Relaxed structures from a DFT study of the fcc Cu(111) / 12 Si atoms per nm² / fcc Cu(111) junction

They can include metastable forms and reference structures, such as a clean host or a free molecule. Learned potentials proposed many of the starting structures, and made any amorphous part.

The stack (Cu124Si8), relaxed in r2SCAN under constraints:
132
Lattice="8.7585 0 0 -4.3793 7.5851 0 0 0 34" pbc="T T F"
Cu 2.92 0 6.5
Cu 7.299 0 6.5
Cu 0.73 1.264 6.5
Cu 5.109 1.264 6.5
Cu -1.46 2.528 6.5
Cu 2.92 2.528 6.5
Cu 0.73 3.793 6.5
Cu 5.109 3.793 6.5
Cu -1.46 5.057 6.5
Cu 2.92 5.057 6.5
Cu -3.649 6.321 6.5
Cu 0.73 6.321 6.5
Cu 1.46 0 8.564
Cu 5.839 0 8.564
Cu -0.73 1.264 8.564
Cu 3.649 1.264 8.564
Cu 1.46 2.528 8.564
Cu 5.839 2.528 8.564
Cu -0.73 3.793 8.564
Cu 3.649 3.793 8.564
Cu -2.92 5.057 8.564
Cu 1.46 5.057 8.564
Cu -0.73 6.321 8.564
Cu 3.649 6.321 8.564
Cu 0.007 0 10.623
Cu 2.191 1.259 10.622
Cu 6.575 1.263 10.624
Cu 0.001 2.527 10.631
Cu 4.38 2.529 10.614
Cu -2.182 3.787 10.626
Cu 2.194 3.792 10.618
Cu 0.007 5.057 10.618
Cu 4.382 5.053 10.62
Cu -2.184 6.317 10.616
Cu 2.194 6.321 10.623
Cu 0.004 7.584 10.625
Cu 0.737 1.261 12.701
Cu 5.105 1.291 12.673
Cu 2.906 2.528 12.673
Cu 7.298 2.52 12.717
Cu 0.752 3.797 12.681
Cu 5.119 3.791 12.682
Cu -1.434 5.061 12.677
Cu 2.925 5.057 12.688
Cu 0.741 6.331 12.696
Cu 5.113 6.297 12.671
Cu -1.46 7.58 12.69
Cu 2.935 7.575 12.687
Cu 5.849 0.034 14.748
Si -0.67 1.251 14.715
Cu 3.656 3.806 14.733
Si -0.733 6.277 14.707
Cu 3.647 1.237 14.755
Cu 1.475 2.519 14.789
Si 5.777 2.56 14.758
Cu -0.727 3.746 14.774
Cu -2.902 5.043 14.767
Cu 1.46 5.08 14.774
Cu 3.65 6.343 14.779
Cu -2.892 7.563 14.772
Cu 0.058 0.01 16.831
Cu 6.599 1.238 16.797
Cu 4.349 2.509 16.81
Cu 6.531 3.734 16.838
Cu 2.182 3.812 16.844
Cu -0.01 5.039 16.819
Cu -2.184 6.295 16.84
Si 2.189 6.321 16.849
Cu 0.006 7.536 16.816
Si 2.244 1.265 16.855
Cu 0.022 2.527 16.885
Cu 4.361 5.089 16.857
Cu 0.715 1.266 18.912
Cu 5.105 1.259 18.917
Cu 2.905 2.522 18.908
Si 7.221 2.482 18.899
Cu 5.11 3.793 18.906
Cu -1.437 5.019 18.9
Cu 2.938 5.048 18.924
Cu 0.74 6.306 18.901
Cu -1.467 7.576 18.9
Cu 2.937 7.554 18.885
Si 0.762 3.828 18.955
Si -3.619 6.291 18.966
Cu 0.003 2.523 20.944
Cu 2.206 1.245 20.997
Cu 6.586 1.249 20.968
Cu 4.368 2.515 20.998
Cu 2.187 3.781 20.986
Cu 6.573 3.757 20.98
Cu 4.385 5.04 20.989
Cu 0.018 5.059 20.985
Cu -2.172 6.298 20.977
Cu 2.196 6.327 21
Cu -4.354 7.555 20.977
Cu 0.009 7.582 20.987
Cu -0.719 1.252 23.034
Cu 1.46 2.514 23.042
Cu 5.845 2.512 23.046
Cu -0.722 3.779 23.039
Cu 3.651 3.782 23.048
Cu -2.91 5.04 23.043
Cu -0.722 6.309 23.045
Cu -2.913 7.568 23.05
Cu 1.467 7.578 23.047
Cu 3.652 1.252 23.056
Cu 1.468 5.047 23.053
Cu 3.657 6.31 23.051
Cu 0.733 1.25 25.104
Cu 5.112 1.25 25.104
Cu 2.922 2.514 25.104
Cu 7.301 2.514 25.104
Cu 0.733 3.779 25.104
Cu 5.112 3.779 25.104
Cu -1.457 5.043 25.104
Cu 2.922 5.043 25.104
Cu 0.733 6.307 25.104
Cu 5.112 6.307 25.104
Cu -1.457 7.571 25.104
Cu 2.922 7.571 25.104
Cu 2.192 1.25 27.168
Cu 6.572 1.25 27.168
Cu 0.003 2.514 27.168
Cu 4.382 2.514 27.168
Cu 2.192 3.779 27.168
Cu 6.572 3.779 27.168
Cu 0.003 5.043 27.168
Cu 4.382 5.043 27.168
Cu -2.187 6.307 27.168
Cu 2.192 6.307 27.168
Cu 0.003 7.571 27.168
Cu 4.382 7.571 27.168

The stack (Cu124Si8), relaxed in r2SCAN under constraints:
132
Lattice="8.7585 0 0 -4.3793 7.5851 0 0 0 34" pbc="T T F"
Cu 2.92 0 6.5
Cu 7.299 0 6.5
Cu 0.73 1.264 6.5
Cu 5.109 1.264 6.5
Cu -1.46 2.528 6.5
Cu 2.92 2.528 6.5
Cu 0.73 3.793 6.5
Cu 5.109 3.793 6.5
Cu -1.46 5.057 6.5
Cu 2.92 5.057 6.5
Cu -3.649 6.321 6.5
Cu 0.73 6.321 6.5
Cu 1.46 0 8.564
Cu 5.839 0 8.564
Cu -0.73 1.264 8.564
Cu 3.649 1.264 8.564
Cu 1.46 2.528 8.564
Cu 5.839 2.528 8.564
Cu -0.73 3.793 8.564
Cu 3.649 3.793 8.564
Cu -2.92 5.057 8.564
Cu 1.46 5.057 8.564
Cu -0.73 6.321 8.564
Cu 3.649 6.321 8.564
Cu 0.003 0.002 10.62
Cu 2.191 1.264 10.619
Cu 6.574 1.263 10.619
Cu 0.006 2.527 10.626
Cu 4.38 2.524 10.618
Cu -2.187 3.79 10.62
Cu 2.193 3.791 10.624
Cu 0.01 5.054 10.623
Cu 4.377 5.058 10.615
Cu -2.187 6.317 10.618
Cu 2.193 6.32 10.626
Cu 0.004 7.579 10.627
Cu 2.921 0.011 12.679
Cu 0.732 1.257 12.7
Cu 5.128 1.276 12.679
Cu -1.445 2.534 12.685
Cu 2.914 2.524 12.685
Cu 0.748 3.773 12.701
Cu 5.105 3.807 12.67
Cu 2.914 5.046 12.7
Cu -1.435 5.07 12.673
Cu 0.748 6.322 12.703
Cu 5.101 6.321 12.673
Cu 2.932 7.572 12.685
Si 5.826 2.54 14.657
Cu -2.911 5.042 14.741
Si -0.736 6.327 14.679
Cu 3.639 6.289 14.744
Cu 5.833 0.016 14.79
Cu 3.654 1.25 14.775
Cu 7.994 1.264 14.763
Cu 1.472 2.496 14.777
Cu -0.729 3.8 14.781
Cu 3.662 3.785 14.772
Cu 1.411 5.059 14.805
Cu -2.905 7.571 14.765
Si 6.599 1.216 16.847
Cu 4.376 2.5 16.845
Cu 6.563 3.681 16.812
Si 4.388 5.088 16.787
Cu -2.147 6.23 16.814
Cu -4.347 7.547 16.824
Si 2.181 1.216 16.851
Cu 0.035 2.473 16.859
Cu 2.238 3.787 16.872
Si 0.008 4.929 16.908
Cu 2.193 6.332 16.885
Cu 0 7.505 16.851
Cu 3.651 1.176 18.919
Cu 7.992 1.175 18.922
Cu 5.829 2.413 18.907
Cu 1.474 2.451 18.925
Cu -0.742 3.73 18.944
Cu 5.787 4.959 18.888
Cu -0.724 6.229 18.918
Cu 3.652 6.22 18.914
Cu -2.913 7.526 18.915
Si 3.647 3.684 19.017
Cu 1.471 4.976 18.95
Si 1.453 7.473 19.037
Cu 2.166 1.166 21.013
Cu 6.552 1.183 21.005
Cu -0.017 2.438 20.994
Cu 4.357 2.448 21.014
Cu 2.164 3.698 21.017
Cu 6.559 3.707 20.995
Cu -0.024 4.962 21.021
Cu 4.36 4.972 20.998
Cu -2.21 6.227 20.98
Cu 2.173 6.243 21.027
Cu -0.031 7.492 21.005
Cu 4.379 7.498 21
Cu 0.712 1.176 23.07
Cu 5.094 1.172 23.069
Cu 2.905 2.435 23.075
Cu 7.283 2.442 23.066
Cu 0.712 3.701 23.072
Cu 5.095 3.704 23.068
Cu -1.479 4.969 23.067
Cu 2.907 4.964 23.073
Cu 0.714 6.231 23.077
Cu 5.095 6.231 23.063
Cu -1.479 7.492 23.067
Cu 2.907 7.499 23.072
Cu 3.636 1.177 25.127
Cu 8.015 1.177 25.127
Cu 1.446 2.441 25.127
Cu 5.826 2.441 25.127
Cu -0.743 3.705 25.127
Cu 3.636 3.705 25.127
Cu 1.446 4.969 25.127
Cu 5.826 4.969 25.127
Cu -0.743 6.233 25.127
Cu 3.636 6.233 25.127
Cu -2.933 7.498 25.127
Cu 1.446 7.498 25.127
Cu 2.176 1.177 27.191
Cu 6.555 1.177 27.191
Cu -0.013 2.441 27.191
Cu 4.366 2.441 27.191
Cu 2.176 3.705 27.191
Cu 6.555 3.705 27.191
Cu -0.013 4.969 27.191
Cu 4.366 4.969 27.191
Cu -2.203 6.233 27.191
Cu 2.176 6.233 27.191
Cu -0.013 7.498 27.191
Cu 4.366 7.498 27.191

The stack (Cu124Si8), relaxed in r2SCAN under constraints:
132
Lattice="8.7585 0 0 -4.3793 7.5851 0 0 0 34" pbc="T T F"
Cu 2.92 0 6.5
Cu 7.299 0 6.5
Cu 0.73 1.264 6.5
Cu 5.109 1.264 6.5
Cu -1.46 2.528 6.5
Cu 2.92 2.528 6.5
Cu 0.73 3.793 6.5
Cu 5.109 3.793 6.5
Cu -1.46 5.057 6.5
Cu 2.92 5.057 6.5
Cu -3.649 6.321 6.5
Cu 0.73 6.321 6.5
Cu 1.46 0 8.564
Cu 5.839 0 8.564
Cu -0.73 1.264 8.564
Cu 3.649 1.264 8.564
Cu 1.46 2.528 8.564
Cu 5.839 2.528 8.564
Cu -0.73 3.793 8.564
Cu 3.649 3.793 8.564
Cu -2.92 5.057 8.564
Cu 1.46 5.057 8.564
Cu -0.73 6.321 8.564
Cu 3.649 6.321 8.564
Cu 0.004 0 10.622
Cu 2.192 1.265 10.626
Cu 6.569 1.259 10.616
Cu 0.004 2.525 10.619
Cu 4.38 2.528 10.623
Cu 2.196 3.793 10.624
Cu 6.568 3.788 10.619
Cu 0.002 5.055 10.614
Cu 4.38 5.055 10.628
Cu -2.191 6.323 10.619
Cu 2.195 6.315 10.625
Cu 0.001 7.58 10.623
Cu 2.923 0.007 12.686
Cu 0.734 1.262 12.697
Cu 5.118 1.272 12.677
Cu -1.448 2.523 12.674
Cu 2.916 2.531 12.696
Cu 0.74 3.786 12.671
Cu 5.115 3.796 12.693
Cu -1.457 5.068 12.664
Cu 2.927 5.051 12.712
Cu 0.748 6.316 12.686
Cu 5.095 6.323 12.691
Cu 2.929 7.576 12.679
Si 5.828 2.508 14.674
Cu 1.458 2.555 14.747
Cu -0.755 3.801 14.741
Si -0.737 6.298 14.654
Cu 1.483 0 14.769
Cu 5.823 0.001 14.772
Cu 3.646 1.237 14.784
Cu 8.001 1.276 14.767
Cu 3.688 3.784 14.804
Cu 5.822 5.044 14.778
Cu 1.44 5.053 14.774
Cu 3.629 6.35 14.777
Si 2.876 0.041 16.845
Si 7.294 0.041 16.841
Cu 0.681 1.297 16.832
Cu 5.099 1.326 16.846
Cu 7.236 2.612 16.82
Si 0.708 3.754 16.783
Cu -1.477 5.157 16.806
Cu 0.716 6.331 16.84
Cu 2.912 2.506 16.88
Si 5.086 3.913 16.905
Cu 2.863 5.055 16.878
Cu 5.063 6.372 16.867
Cu 1.481 0.089 18.928
Cu 5.82 0.075 18.916
Cu -0.756 1.321 18.915
Cu 1.445 2.625 18.91
Cu 5.814 2.61 18.919
Cu -0.695 3.884 18.886
Cu -2.923 5.115 18.948
Cu -0.738 6.426 18.901
Cu 3.621 6.396 18.926
Si 3.649 1.365 19.034
Cu 3.627 3.867 18.95
Si 1.453 5.153 19.012
Cu -0.016 0.082 20.992
Cu 4.346 0.101 21.013
Cu 6.561 1.349 21.007
Cu 2.161 1.359 21.006
Cu -0.032 2.599 20.991
Cu 4.369 2.632 21.021
Cu -2.198 3.872 20.992
Cu 2.15 3.895 21.018
Cu -0.032 5.147 20.988
Cu 4.374 5.146 21.018
Cu -2.216 6.397 21.006
Cu 2.175 6.421 21.012
Cu 2.9 0.088 23.073
Cu 7.284 0.09 23.073
Cu 0.71 1.353 23.066
Cu 5.094 1.35 23.073
Cu -1.477 2.617 23.067
Cu 2.903 2.615 23.071
Cu 0.706 3.879 23.069
Cu 5.098 3.883 23.076
Cu -1.477 5.145 23.065
Cu 2.903 5.143 23.073
Cu -3.666 6.413 23.072
Cu 0.712 6.405 23.064
Cu 1.446 0.09 25.127
Cu 5.825 0.09 25.127
Cu -0.744 1.354 25.127
Cu 3.635 1.354 25.127
Cu 1.446 2.619 25.127
Cu 5.825 2.619 25.127
Cu -0.744 3.883 25.127
Cu 3.635 3.883 25.127
Cu -2.934 5.147 25.127
Cu 1.446 5.147 25.127
Cu -0.744 6.411 25.127
Cu 3.635 6.411 25.127
Cu -0.014 0.09 27.192
Cu 4.365 0.09 27.192
Cu 2.176 1.354 27.192
Cu 6.555 1.354 27.192
Cu -0.014 2.619 27.192
Cu 4.365 2.619 27.192
Cu -2.204 3.883 27.192
Cu 2.176 3.883 27.192
Cu -0.014 5.147 27.192
Cu 4.365 5.147 27.192
Cu -2.204 6.411 27.192
Cu 2.176 6.411 27.192

The stack (Cu124Si8), relaxed in r2SCAN under constraints:
132
Lattice="8.7585 0 0 -4.3793 7.5851 0 0 0 34" pbc="T T F"
Cu 2.92 0 6.5
Cu 7.299 0 6.5
Cu 0.73 1.264 6.5
Cu 5.109 1.264 6.5
Cu -1.46 2.528 6.5
Cu 2.92 2.528 6.5
Cu 0.73 3.793 6.5
Cu 5.109 3.793 6.5
Cu -1.46 5.057 6.5
Cu 2.92 5.057 6.5
Cu -3.649 6.321 6.5
Cu 0.73 6.321 6.5
Cu 1.46 0 8.564
Cu 5.839 0 8.564
Cu -0.73 1.264 8.564
Cu 3.649 1.264 8.564
Cu 1.46 2.528 8.564
Cu 5.839 2.528 8.564
Cu -0.73 3.793 8.564
Cu 3.649 3.793 8.564
Cu -2.92 5.057 8.564
Cu 1.46 5.057 8.564
Cu -0.73 6.321 8.564
Cu 3.649 6.321 8.564
Cu 0.002 0 10.619
Cu 4.381 0.001 10.631
Cu 2.193 1.261 10.62
Cu 6.573 1.262 10.626
Cu 0.003 2.527 10.619
Cu 4.385 2.527 10.617
Cu -2.183 3.79 10.618
Cu 2.198 3.794 10.617
Cu 0.005 5.059 10.615
Cu 4.384 5.054 10.623
Cu -2.188 6.323 10.623
Cu 2.192 6.319 10.625
Cu 2.922 0.003 12.704
Cu 0.732 1.263 12.684
Cu 5.126 1.288 12.695
Cu -1.447 2.53 12.691
Cu 2.921 2.528 12.67
Cu 0.749 3.786 12.667
Cu 5.131 3.793 12.683
Cu -1.441 5.073 12.668
Cu 2.931 5.054 12.696
Cu 0.736 6.324 12.695
Cu 5.093 6.319 12.686
Cu 2.928 7.571 12.69
Cu 1.48 2.542 14.73
Cu -0.71 3.795 14.743
Cu 3.71 3.783 14.736
Cu -2.892 5.045 14.75
Si -0.746 6.292 14.732
Cu 1.437 0.007 14.761
Cu 3.651 1.252 14.768
Cu 8.015 1.28 14.755
Si 5.86 2.522 14.758
Cu 1.473 5.062 14.758
Cu 3.635 6.335 14.804
Cu 1.417 7.575 14.768
Si 0.009 0.01 16.823
Cu 6.593 1.217 16.809
Si 2.223 1.35 16.767
Cu 6.579 3.745 16.828
Cu 2.195 3.823 16.807
Cu -0.046 5.06 16.83
Cu 4.357 5.082 16.846
Cu -2.216 6.346 16.801
Si 2.092 6.3 16.838
Cu 4.332 0.022 16.871
Cu 0.043 2.519 16.853
Cu 4.376 2.539 16.869
Cu 1.487 0.043 18.854
Cu -0.723 1.31 18.905
Cu 1.572 2.537 18.892
Cu 5.811 2.51 18.91
Si -0.728 3.782 18.911
Si 3.684 3.876 18.937
Cu -2.906 5.042 18.902
Cu 1.481 5.041 18.902
Cu -0.74 6.27 18.929
Cu 3.666 6.384 18.873
Cu 1.454 7.56 18.903
Si 3.704 1.164 18.999
Cu 0.029 0.004 20.974
Cu 2.217 1.248 20.976
Cu 6.606 1.25 20.996
Cu 0.045 2.532 20.956
Cu 4.403 2.53 20.975
Cu -2.142 3.781 20.974
Cu 2.235 3.806 20.989
Cu 0.027 5.049 20.976
Cu 4.407 5.059 20.971
Cu -2.182 6.319 20.999
Cu 2.219 6.33 20.987
Cu 0.033 7.572 21.006
Cu 1.49 -0.001 23.05
Cu -0.691 1.266 23.043
Cu 3.68 1.264 23.049
Cu 1.496 2.528 23.034
Cu 5.873 2.525 23.042
Cu -0.694 3.786 23.046
Cu 3.685 3.793 23.049
Cu -2.888 5.048 23.043
Cu 1.492 5.057 23.042
Cu -0.7 6.315 23.049
Cu 3.685 6.319 23.042
Cu 1.495 7.583 23.059
Cu 0.759 1.263 25.102
Cu 5.138 1.263 25.102
Cu -1.43 2.527 25.102
Cu 2.949 2.527 25.102
Cu 0.759 3.792 25.102
Cu 5.138 3.792 25.102
Cu -1.43 5.056 25.102
Cu 2.949 5.056 25.102
Cu -3.62 6.32 25.102
Cu 0.759 6.32 25.102
Cu -1.43 7.584 25.102
Cu 2.949 7.584 25.102
Cu 2.219 1.263 27.166
Cu 6.598 1.263 27.166
Cu 0.029 2.527 27.166
Cu 4.409 2.527 27.166
Cu -2.16 3.792 27.166
Cu 2.219 3.792 27.166
Cu 0.029 5.056 27.166
Cu 4.409 5.056 27.166
Cu -2.16 6.32 27.166
Cu 2.219 6.32 27.166
Cu -4.35 7.584 27.166
Cu 0.029 7.584 27.166

The stack (Cu124Si8), relaxed in r2SCAN under constraints:
132
Lattice="8.7585 0 0 -4.3793 7.5851 0 0 0 34" pbc="T T F"
Cu 2.92 0 6.5
Cu 7.299 0 6.5
Cu 0.73 1.264 6.5
Cu 5.109 1.264 6.5
Cu -1.46 2.528 6.5
Cu 2.92 2.528 6.5
Cu 0.73 3.793 6.5
Cu 5.109 3.793 6.5
Cu -1.46 5.057 6.5
Cu 2.92 5.057 6.5
Cu -3.649 6.321 6.5
Cu 0.73 6.321 6.5
Cu 1.46 0 8.564
Cu 5.839 0 8.564
Cu -0.73 1.264 8.564
Cu 3.649 1.264 8.564
Cu 1.46 2.528 8.564
Cu 5.839 2.528 8.564
Cu -0.73 3.793 8.564
Cu 3.649 3.793 8.564
Cu -2.92 5.057 8.564
Cu 1.46 5.057 8.564
Cu -0.73 6.321 8.564
Cu 3.649 6.321 8.564
Cu 4.383 0.003 10.621
Cu 2.195 1.26 10.62
Cu 6.574 1.262 10.625
Cu -0.001 2.527 10.621
Cu 4.38 2.532 10.615
Cu -2.186 3.794 10.631
Cu 2.189 3.791 10.616
Cu 4.379 5.05 10.622
Cu 0 5.058 10.624
Cu -2.186 6.317 10.624
Cu 2.191 6.321 10.628
Cu -4.378 7.582 10.615
Cu 0.74 1.26 12.67
Cu 5.103 1.288 12.674
Cu 2.905 2.532 12.674
Cu 7.296 2.527 12.702
Cu 0.736 3.789 12.671
Cu 5.109 3.795 12.696
Cu -1.445 5.07 12.708
Cu 2.914 5.056 12.687
Cu 0.727 6.339 12.692
Cu 5.102 6.298 12.668
Cu -1.455 7.581 12.685
Cu 2.93 7.579 12.693
Si -0.627 1.243 14.682
Si 5.77 2.559 14.72
Cu 1.402 5.057 14.731
Cu -2.893 7.55 14.738
Cu 5.853 0.03 14.76
Cu 3.664 1.251 14.754
Cu 1.471 2.507 14.786
Cu -0.761 3.754 14.776
Cu 3.616 3.794 14.766
Cu 5.826 5.052 14.793
Si -0.744 6.295 14.768
Cu 3.632 6.343 14.786
Cu 0.647 1.212 16.844
Cu 5.09 1.243 16.83
Cu 7.265 2.462 16.762
Cu 5.123 3.763 16.84
Cu 2.935 5.001 16.822
Cu 0.734 6.295 16.835
Si 2.859 7.512 16.838
Cu -1.468 7.58 16.807
Si 2.897 2.494 16.861
Cu 0.754 3.753 16.858
Cu -1.428 5.03 16.886
Cu 5.069 6.321 16.896
Cu 2.153 1.22 18.895
Cu 6.602 1.211 18.878
Cu -0.041 2.545 18.923
Cu 4.35 2.46 18.901
Si 6.507 3.697 18.903
Cu 2.196 3.76 18.923
Si 0.094 5.062 18.92
Cu -2.148 6.237 18.928
Cu 2.261 6.298 18.91
Cu 0.001 7.521 18.942
Cu 4.423 5.003 18.961
Si -4.31 7.538 19.003
Cu -0.694 1.207 20.987
Cu 3.662 1.227 20.989
Cu 1.485 2.48 21.012
Cu 5.862 2.483 20.96
Cu 3.65 3.739 21.011
Cu -0.714 3.767 20.96
Cu 1.478 5.023 20.982
Cu 5.86 4.985 21.022
Cu -0.695 6.281 21.008
Cu 3.67 6.273 21.004
Cu -2.877 7.526 21.002
Cu 1.48 7.564 21.008
Cu 7.316 2.488 23.04
Cu 0.744 1.216 23.063
Cu 5.125 1.226 23.052
Cu 2.932 2.482 23.07
Cu 5.123 3.741 23.064
Cu 0.742 3.75 23.051
Cu -1.439 5.012 23.064
Cu 2.934 5.012 23.059
Cu 0.752 6.279 23.064
Cu 5.127 6.274 23.063
Cu -1.438 7.542 23.063
Cu 2.937 7.544 23.065
Cu 2.2 1.219 25.117
Cu 6.58 1.219 25.117
Cu 0.011 2.483 25.117
Cu 4.39 2.483 25.117
Cu 2.2 3.747 25.117
Cu 6.58 3.747 25.117
Cu 0.011 5.012 25.117
Cu 4.39 5.012 25.117
Cu -2.179 6.276 25.117
Cu 2.2 6.276 25.117
Cu 0.011 7.54 25.117
Cu 4.39 7.54 25.117
Cu 3.66 1.219 27.182
Cu 8.04 1.219 27.182
Cu 1.471 2.483 27.182
Cu 5.85 2.483 27.182
Cu -0.719 3.747 27.182
Cu 3.66 3.747 27.182
Cu 1.471 5.012 27.182
Cu 5.85 5.012 27.182
Cu -0.719 6.276 27.182
Cu 3.66 6.276 27.182
Cu -2.909 7.54 27.182
Cu 1.471 7.54 27.182

The stack (Cu124Si8), relaxed in r2SCAN under constraints:
132
Lattice="8.7585 0 0 -4.3793 7.5851 0 0 0 34" pbc="T T F"
Cu 2.92 0 6.5
Cu 7.299 0 6.5
Cu 0.73 1.264 6.5
Cu 5.109 1.264 6.5
Cu -1.46 2.528 6.5
Cu 2.92 2.528 6.5
Cu 0.73 3.793 6.5
Cu 5.109 3.793 6.5
Cu -1.46 5.057 6.5
Cu 2.92 5.057 6.5
Cu -3.649 6.321 6.5
Cu 0.73 6.321 6.5
Cu 1.46 0 8.564
Cu 5.839 0 8.564
Cu -0.73 1.264 8.564
Cu 3.649 1.264 8.564
Cu 1.46 2.528 8.564
Cu 5.839 2.528 8.564
Cu -0.73 3.793 8.564
Cu 3.649 3.793 8.564
Cu -2.92 5.057 8.564
Cu 1.46 5.057 8.564
Cu -0.73 6.321 8.564
Cu 3.649 6.321 8.564
Cu 0.004 0.002 10.621
Cu 2.193 1.263 10.628
Cu 6.569 1.261 10.615
Cu 0.005 2.525 10.619
Cu 4.377 2.527 10.621
Cu 2.194 3.791 10.627
Cu 6.566 3.79 10.617
Cu 0.004 5.053 10.616
Cu 4.379 5.056 10.628
Cu -2.192 6.322 10.619
Cu 2.193 6.315 10.623
Cu 0 7.578 10.625
Cu 2.924 0.003 12.691
Cu 0.74 1.262 12.698
Cu 5.113 1.27 12.676
Cu -1.447 2.528 12.669
Cu 2.912 2.53 12.703
Cu 0.742 3.784 12.679
Cu 5.108 3.794 12.687
Cu -1.452 5.068 12.663
Cu 2.922 5.051 12.71
Cu 0.747 6.314 12.691
Cu 5.096 6.326 12.689
Cu 2.926 7.577 12.671
Cu 8.02 1.272 14.74
Si 5.831 2.505 14.657
Cu -0.748 3.793 14.746
Si -0.744 6.297 14.669
Cu 5.818 0.012 14.768
Cu 3.632 1.241 14.8
Cu 1.45 2.559 14.773
Cu 3.675 3.795 14.803
Cu 5.833 5.037 14.753
Cu 1.425 5.061 14.794
Cu 3.63 6.35 14.762
Cu -2.886 7.574 14.78
Si 7.293 0.025 16.796
Cu 7.259 2.56 16.802
Cu -1.451 5.112 16.815
Si 2.857 0.025 16.905
Cu 0.696 1.254 16.85
Cu 5.075 1.384 16.851
Cu 2.891 2.561 16.899
Si 0.696 3.748 16.851
Si 5.075 3.883 16.851
Cu 2.842 5.112 16.886
Cu 5.075 6.317 16.85
Cu 0.696 6.409 16.851
Cu 4.333 0.013 18.933
Cu 6.518 1.241 18.901
Cu -0.058 2.56 18.928
Cu 6.475 3.795 18.898
Cu 4.317 5.038 18.948
Cu -0.033 5.062 18.907
Cu -2.238 6.351 18.939
Cu 4.278 7.575 18.921
Cu 2.131 1.273 18.961
Si 4.319 2.505 19.044
Cu 2.14 3.794 18.955
Si 2.136 6.298 19.032
Cu 7.226 0.004 21.01
Cu 0.651 1.264 21.003
Cu 5.037 1.271 21.025
Cu 2.839 2.529 21.032
Cu 7.238 2.531 20.998
Cu 0.65 3.785 21.022
Cu 5.043 3.795 21.014
Cu -1.53 5.052 20.991
Cu 2.844 5.069 21.038
Cu 0.644 6.315 21.01
Cu 5.054 6.327 21.012
Cu -1.534 7.578 21.03
Cu 1.388 0.003 23.08
Cu 3.581 1.263 23.086
Cu 7.957 1.265 23.073
Cu 1.386 2.526 23.082
Cu 5.773 2.528 23.08
Cu -0.803 3.793 23.075
Cu 3.584 3.792 23.084
Cu 1.388 5.055 23.085
Cu 5.771 5.058 23.074
Cu -0.801 6.317 23.079
Cu 3.583 6.324 23.082
Cu 1.391 7.58 23.076
Cu 4.311 0.002 25.137
Cu 8.691 0.002 25.137
Cu 2.122 1.267 25.137
Cu 6.501 1.267 25.137
Cu -0.068 2.531 25.137
Cu 4.311 2.531 25.137
Cu 2.122 3.795 25.137
Cu 6.501 3.795 25.137
Cu -0.068 5.059 25.137
Cu 4.311 5.059 25.137
Cu -2.258 6.323 25.137
Cu 2.122 6.323 25.137
Cu 2.851 0.002 27.201
Cu 7.231 0.002 27.201
Cu 0.662 1.267 27.201
Cu 5.041 1.267 27.201
Cu 2.851 2.531 27.201
Cu 7.231 2.531 27.201
Cu 0.662 3.795 27.201
Cu 5.041 3.795 27.201
Cu -1.528 5.059 27.201
Cu 2.851 5.059 27.201
Cu 0.662 6.323 27.201
Cu 5.041 6.323 27.201
